Relaxed structures from a DFT study of a free-standing (101) film of 6 cation layers cut from rutile (P42/mnm) GeO2; bare

They can include metastable forms, forms that only their symmetry keeps from distorting, and reference structures, such as a clean host or a free molecule. Many lattices were held, and may come from another functional. Learned potentials proposed many of the starting structures, and made any amorphous part.

A film (12 Ge and 24 O atoms), relaxed in r2SCAN+rVV10:
36
Lattice="4.4042 0 0 0 5.2593 0 0 0 27.8" pbc="T T F"
O 3.641 1.333 7.011
O 2.938 3.963 7.01
Ge 2.526 0.181 7.872
Ge 4.054 2.811 7.872
O 1.393 1.454 8.544
O 0.783 4.084 8.544
O 3.101 0.065 9.593
O 3.479 2.695 9.593
Ge 2.144 1.541 10.279
Ge 0.033 4.171 10.278
O 0.861 0.407 11.028
O 1.314 3.037 11.028
O 3.041 1.615 11.951
O 3.538 4.245 11.951
Ge 4.376 0.482 12.697
Ge 2.202 3.112 12.697
O 0.845 1.98 13.428
O 1.33 4.61 13.428
O 3.532 0.551 14.37
O 3.047 3.181 14.37
Ge 0 2.048 15.101
Ge 2.174 4.678 15.102
O 1.335 0.915 15.847
O 0.84 3.545 15.847
O 3.516 2.124 16.769
O 3.064 4.754 16.77
Ge 2.235 0.99 17.52
Ge 4.346 3.62 17.52
O 1.276 2.465 18.205
O 0.9 5.095 18.206
O 2.984 1.077 19.254
O 3.597 3.707 19.254
Ge 1.849 2.345 19.926
Ge 0.327 4.975 19.927
O 0.735 1.193 20.789
O 1.441 3.823 20.79
